Relaxed crystal structures

Re2Pt (P63/mmc), relaxed in r2SCAN:
{"group": "P6_3/mmc", "cell": {"a": 2.779, "c": 13.294}, "sites": [["Re", "4f", "1/3", "2/3", 0.5783], ["Pt", "2c", "1/3", "2/3", 0.25]]}

Re2Si (P63/mmc), relaxed in r2SCAN:
{"group": "P6_3/mmc", "cell": {"a": 2.931, "c": 11.371}, "sites": [["Re", "4f", "1/3", "2/3", 0.5923], ["Si", "2c", "1/3", "2/3", 0.25]]}

Re2Zn (P63/mmc), relaxed in r2SCAN:
{"group": "P6_3/mmc", "cell": {"a": 2.772, "c": 13.081}, "sites": [["Re", "4f", "1/3", "2/3", 0.5789], ["Zn", "2c", "1/3", "2/3", 0.25]]}

Re2Ga (P63/mmc), relaxed in r2SCAN:
{"group": "P6_3/mmc", "cell": {"a": 2.819, "c": 12.762}, "sites": [["Re", "4f", "1/3", "2/3", 0.5804], ["Ga", "2c", "1/3", "2/3", 0.25]]}

LiRe2 (P63/mmc), relaxed in r2SCAN:
{"group": "P6_3/mmc", "cell": {"a": 2.742, "c": 13.843}, "sites": [["Re", "4f", "1/3", "2/3", 0.5749], ["Li", "2c", "1/3", "2/3", 0.25]]}

ReGa (P63/mmc), relaxed in r2SCAN:
{"group": "P6_3/mmc", "cell": {"a": 2.833, "c": 17.668}, "sites": [["Re", "4f", "1/3", "2/3", 0.558], ["Ga", "4f", "1/3", "2/3", 0.1799]]}

ReZn (P63/mmc), relaxed in r2SCAN:
{"group": "P6_3/mmc", "cell": {"a": 2.762, "c": 18.319}, "sites": [["Re", "4f", "1/3", "2/3", 0.5564], ["Zn", "4f", "1/3", "2/3", 0.1782]]}

Re3Ga (P63/mmc), relaxed in PBE:
{"group": "P6_3/mmc", "cell": {"a": 2.801, "c": 17.609}, "sites": [["Re", "4f", "1/3", "2/3", 0.1267], ["Re", "2b", 0, 0, 0.25], ["Ga", "2a", 0, 0, 0]]}

Re2Cu (P63/mmc), relaxed in PBE:
{"group": "P6_3/mmc", "cell": {"a": 2.756, "c": 13.078}, "sites": [["Re", "4f", "1/3", "2/3", 0.5801], ["Cu", "2c", "1/3", "2/3", 0.25]]}

Re2Be (P63/mmc), relaxed in r2SCAN:
{"group": "P6_3/mmc", "cell": {"a": 2.762, "c": 11.826}, "sites": [["Re", "4f", "1/3", "2/3", 0.5882], ["Be", "2c", "1/3", "2/3", 0.25]]}

Re2Co (P63/mmc), relaxed in PBE:
{"group": "P6_3/mmc", "cell": {"a": 2.715, "c": 12.797}, "sites": [["Re", "4f", "1/3", "2/3", 0.5885], ["Co", "2c", "1/3", "2/3", 0.25]]}

Re3Pt (P63/mmc), relaxed in PBE:
{"group": "P6_3/mmc", "cell": {"a": 5.587, "c": 4.424}, "sites": [["Re", "6h", 0.8412, 0.6824, 0.25], ["Pt", "2c", "1/3", "2/3", 0.25]]}
